Relaxed structures: Pm-3m TmTl(111) on Fm-3m Ca(111)

4 cells of TmTl(111) on 7 of Ca(111), with [01-1] along [2-31]; the film is strained by −0.9% and −0.9% in the plane and +1.1% along its normal. The learned potential PET-MAD placed the film on the substrate, for up to three pairs of terminations. DFT then relaxed up to 6 Å on each side of the interface, with the rest of the substrate held and the rest of the film rigid, and the same atoms of each slab alone.

The interface (28 Ca, 24 Tl and 24 Tm atoms), relaxed in r2SCAN+rVV10:
76
Lattice="-1.964 10.2052 0 -7.8559 -6.8034 0 0 0 38.4" pbc="T T F"
Ca -7.857 -6.792 7.229
Ca -5.893 -3.39 7.229
Ca -7.857 0.012 7.229
Ca -3.929 0.012 7.229
Ca -5.893 3.413 7.229
Ca -1.965 3.413 7.229
Ca -3.929 6.815 7.229
Ca -7.854 -2.265 10.37
Ca -3.926 -2.265 10.37
Ca -5.89 1.136 10.37
Ca -1.962 1.136 10.37
Ca -7.854 4.538 10.37
Ca -3.926 4.538 10.37
Ca -1.962 7.94 10.37
Ca -7.753 -4.501 13.374
Ca -3.924 2.18 13.379
Ca -2.015 5.744 13.374
Ca -7.836 2.27 13.455
Ca -5.958 -1.106 13.968
Ca -1.885 -1.07 13.989
Ca -5.855 5.592 13.969
Ca -1.933 3.414 16.085
Ca -7.248 -6.24 16.717
Ca -8.592 0.24 16.73
Ca -5.677 2.626 16.716
Ca -6.436 -2.749 17.825
Ca -3.042 0.215 17.82
Ca -4.159 5.991 17.822
Tl -6.033 0.22 18.993
Tl -1.904 3.454 19.03
Tl -6.925 4.835 18.966
Tl -2.649 8.591 18.988
Tm -7.892 -5.537 20.171
Tm -8.844 -0.644 20.186
Tm -4.731 2.886 20.17
Tm -3.873 -2.231 20.436
Tl -7.809 2.303 20.866
Tl -6.811 -2.786 21.338
Tl -2.892 0.606 21.348
Tl -3.891 5.709 21.342
Tm -5.905 0.123 22.321
Tm -6.857 5.058 22.299
Tm -2.794 8.568 22.325
Tm -1.909 3.448 22.415
Tl -7.762 -5.653 23.445
Tl -4.907 2.879 23.443
Tl -8.773 -0.483 23.454
Tl -3.876 -2.22 23.554
Tm -6.818 -2.776 24.514
Tm -2.89 0.626 24.514
Tm -7.8 2.327 24.514
Tm -3.872 5.728 24.514
Tl -5.836 0.059 25.597
Tl -1.908 3.461 25.597
Tl -6.818 5.162 25.597
Tl -2.89 8.563 25.597
Tm -7.801 -5.614 26.752
Tm -3.873 -2.212 26.752
Tm -8.783 -0.511 26.752
Tm -4.855 2.891 26.752
Tl -6.82 -2.778 27.805
Tl -2.892 0.624 27.805
Tl -7.802 2.325 27.805
Tl -3.874 5.727 27.805
Tm -5.838 0.053 28.999
Tm -1.91 3.455 28.999
Tm -6.82 5.156 28.999
Tm -2.892 8.558 28.999
Tl -7.8 -5.614 30.386
Tl -3.872 -2.212 30.386
Tl -8.782 -0.511 30.386
Tl -4.854 2.89 30.386
Tm -6.819 -2.779 30.97
Tm -2.891 0.622 30.97
Tm -7.801 2.323 30.97
Tm -3.873 5.725 30.97

The strained slab of Pm-3m TmTl(111) alone (24 Tl and 24 Tm atoms), relaxed in r2SCAN+rVV10:
48
Lattice="-1.964 10.2052 0 -7.8559 -6.8034 0 0 0 25.6" pbc="T T F"
Tl -5.826 0.045 6.999
Tl -1.897 3.446 6.998
Tl -6.807 5.147 6.999
Tl -2.879 8.548 6.999
Tm -7.795 -5.64 8.071
Tm -3.867 -2.238 8.065
Tm -8.777 -0.539 8.072
Tm -4.848 2.864 8.072
Tl -6.812 -2.806 8.879
Tl -2.885 0.595 8.879
Tl -7.795 2.296 8.879
Tl -3.868 5.699 8.879
Tm -5.829 0.031 10.215
Tm -1.901 3.434 10.214
Tm -6.811 5.135 10.215
Tm -2.884 8.536 10.215
Tl -7.792 -5.634 11.268
Tl -3.864 -2.233 11.267
Tl -8.774 -0.531 11.269
Tl -4.846 2.87 11.269
Tm -6.81 -2.801 12.318
Tm -2.882 0.601 12.318
Tm -7.792 2.302 12.318
Tm -3.864 5.704 12.318
Tl -5.828 0.034 13.4
Tl -1.9 3.436 13.4
Tl -6.81 5.137 13.4
Tl -2.882 8.539 13.4
Tm -7.793 -5.638 14.555
Tm -3.865 -2.237 14.555
Tm -8.775 -0.536 14.555
Tm -4.847 2.866 14.555
Tl -6.812 -2.802 15.609
Tl -2.884 0.599 15.609
Tl -7.794 2.3 15.609
Tl -3.866 5.702 15.609
Tm -5.83 0.029 16.803
Tm -1.902 3.43 16.803
Tm -6.812 5.131 16.803
Tm -2.884 8.533 16.803
Tl -7.792 -5.639 18.189
Tl -3.864 -2.237 18.189
Tl -8.774 -0.536 18.189
Tl -4.846 2.866 18.189
Tm -6.811 -2.804 18.773
Tm -2.883 0.598 18.773
Tm -7.793 2.299 18.773
Tm -3.865 5.7 18.773

The interface (28 Ca, 24 Tl and 24 Tm atoms), relaxed in r2SCAN+rVV10:
76
Lattice="-1.964 10.2052 0 -7.8559 -6.8034 0 0 0 38.4" pbc="T T F"
Ca -7.857 -6.792 7.156
Ca -5.893 -3.39 7.156
Ca -7.857 0.012 7.156
Ca -3.929 0.012 7.156
Ca -5.893 3.413 7.156
Ca -1.965 3.413 7.156
Ca -3.929 6.815 7.156
Ca -7.854 -2.265 10.298
Ca -3.926 -2.265 10.298
Ca -5.89 1.136 10.298
Ca -1.962 1.136 10.298
Ca -7.854 4.538 10.298
Ca -3.926 4.538 10.298
Ca -1.962 7.94 10.298
Ca -5.903 -1.226 13.309
Ca -1.889 -1.092 13.305
Ca -4.005 2.32 13.299
Ca -1.963 5.675 13.363
Ca -7.898 -4.452 13.819
Ca -7.909 2.209 13.841
Ca -5.806 5.66 13.829
Ca -3.943 0.007 15.969
Ca -7.705 -0.66 16.666
Ca -2.656 3.609 16.656
Ca -3.441 7.297 16.658
Ca -5.206 -3.369 17.248
Ca -0.399 0.627 17.265
Ca -6.229 2.793 17.276
Tm -3.959 0.033 19.411
Tm -7.954 -3.324 19.452
Tm -8.866 1.644 19.453
Tm -4.853 5.169 19.453
Tl -7.88 4.563 19.603
Tl -6.849 -0.551 19.722
Tl -3.007 2.821 19.715
Tl -3.972 8.019 19.698
Tm -4.937 -2.819 21.19
Tm -0.968 0.617 21.188
Tm -5.931 2.343 21.199
Tm -1.984 5.717 21.223
Tl -7.874 -3.36 22.437
Tl -3.943 0.043 22.429
Tl -8.858 1.743 22.434
Tl -4.929 5.151 22.439
Tm -6.883 -0.518 23.341
Tm -2.965 2.874 23.338
Tm -3.948 7.993 23.343
Tm -7.875 4.582 23.358
Tl -4.929 -2.796 24.54
Tl -1.001 0.606 24.54
Tl -5.911 2.307 24.54
Tl -1.983 5.709 24.54
Tm -7.875 -3.363 25.623
Tm -3.947 0.039 25.623
Tm -8.857 1.74 25.623
Tm -4.929 5.142 25.623
Tl -6.894 -0.527 26.777
Tl -2.966 2.875 26.777
Tl -7.876 4.576 26.777
Tl -3.948 7.978 26.777
Tm -4.931 -2.8 27.849
Tm -1.003 0.602 27.849
Tm -5.913 2.303 27.849
Tm -1.985 5.705 27.849
Tl -7.879 -3.367 29.215
Tl -3.951 0.034 29.215
Tl -8.861 1.735 29.215
Tl -4.933 5.137 29.215
Tm -6.896 -0.53 30.145
Tm -2.968 2.872 30.145
Tm -7.878 4.572 30.145
Tm -3.95 7.974 30.145
Tl -4.932 -2.795 31.104
Tl -1.004 0.607 31.104
Tl -5.914 2.308 31.104
Tl -1.986 5.71 31.104

The strained slab of Pm-3m TmTl(111) alone (24 Tl and 24 Tm atoms), relaxed in r2SCAN+rVV10:
48
Lattice="-1.964 10.2052 0 -7.8559 -6.8034 0 0 0 25.6" pbc="T T F"
Tm -7.867 -3.351 7.027
Tm -3.939 0.051 7.027
Tm -8.849 1.752 7.027
Tm -4.921 5.154 7.027
Tl -6.884 -0.514 7.457
Tl -2.956 2.888 7.457
Tl -7.866 4.589 7.457
Tl -3.938 7.99 7.457
Tm -4.919 -2.781 8.843
Tm -0.991 0.621 8.843
Tm -5.901 2.322 8.843
Tm -1.973 5.723 8.843
Tl -7.867 -3.357 10.083
Tl -3.939 0.045 10.083
Tl -8.849 1.745 10.083
Tl -4.921 5.147 10.083
Tm -6.883 -0.52 11.098
Tm -2.955 2.882 11.098
Tm -7.865 4.583 11.098
Tm -3.937 7.984 11.098
Tl -4.921 -2.796 12.209
Tl -0.993 0.606 12.209
Tl -5.903 2.306 12.209
Tl -1.975 5.708 12.209
Tm -7.867 -3.363 13.291
Tm -3.939 0.038 13.291
Tm -8.849 1.739 13.291
Tm -4.921 5.141 13.291
Tl -6.886 -0.527 14.445
Tl -2.958 2.874 14.445
Tl -7.868 4.575 14.445
Tl -3.94 7.977 14.445
Tm -4.923 -2.8 15.518
Tm -0.995 0.601 15.518
Tm -5.905 2.302 15.518
Tm -1.977 5.704 15.518
Tl -7.87 -3.368 16.884
Tl -3.942 0.034 16.884
Tl -8.852 1.735 16.884
Tl -4.925 5.136 16.884
Tm -6.888 -0.531 17.813
Tm -2.96 2.871 17.813
Tm -7.87 4.572 17.813
Tm -3.942 7.974 17.813
Tl -4.924 -2.795 18.773
Tl -0.996 0.606 18.773
Tl -5.906 2.307 18.773
Tl -1.978 5.709 18.773
